Relaxed point defects in Sr8Mn3N8 (C2/m)

Each is one defect in a periodic cell, named by the atoms that it adds and removes. Nearby atoms may have rearranged, and its site needn't be the most stable one. Unless it was free, the lattice is the bulk crystal's, which may come from another functional.

One N vacancy (Mn9N23Sr24, net moment 2 μB), relaxed in r2SCAN:
56
Lattice="-2.2144 5.3155 7.243 7.2375 -2.6578 7.2723 2.2144 10.631 -7.243" pbc="T T T"
Sr 3.216 10.629 -4.093
N 3.066 8.032 -3.495
N 5.876 7.988 -2.371
Mn 4.178 8.017 -2.116
Sr 1.079 7.874 -1.767
Sr 1.103 13.379 -1.769
N 1.01 5.329 -1.614
N 3.509 7.986 -0.543
Sr 3.268 5.318 -0.234
Sr 3.35 10.626 -0.179
Mn 0.007 5.285 0.01
Mn -0.052 10.648 0.182
Sr 6.192 7.986 0.282
N 5.901 5.337 0.601
N 5.893 10.618 0.587
N 8.526 7.979 1.525
Sr 8.344 5.378 1.839
Sr 3.094 2.69 2.227
Mn 5.245 5.345 2.171
Sr 3.009 7.985 2.211
Mn 5.269 10.601 2.194
Sr 3.068 13.246 2.22
N 3.547 5.327 2.417
N 3.558 10.623 2.438
Sr 0.727 5.305 3.443
Sr 0.777 10.644 3.456
N 6.342 5.342 3.573
N 6.368 10.601 3.586
N 0.878 2.598 3.724
N 0.892 7.978 3.734
Sr 6.473 2.655 3.852
Sr 6.241 7.973 3.944
N 3.698 2.631 4.87
N 3.712 7.983 4.86
Sr 4.183 -0.01 5.032
Mn 1.983 2.6 5.113
Sr 4.16 5.295 5.064
Mn 1.989 7.988 5.117
Sr 4.179 10.66 5.07
Sr -1.103 7.979 5.445
N -1.147 5.302 5.531
N 1.319 2.625 6.694
N 1.343 7.994 6.71
Sr 1.077 5.318 6.976
Sr 3.971 2.64 7.511
Sr 3.959 7.977 7.493
N 3.695 5.306 7.797
N 6.229 2.642 8.869
N 6.197 7.988 8.949
Sr 6.14 -0.034 9.088
Sr 6.131 5.289 9.05
Mn 3.034 5.314 9.378
N 1.294 5.313 9.596
N 4.115 5.317 10.779
Sr 4.289 2.656 11.043
Mn 5.037 2.677 14.399
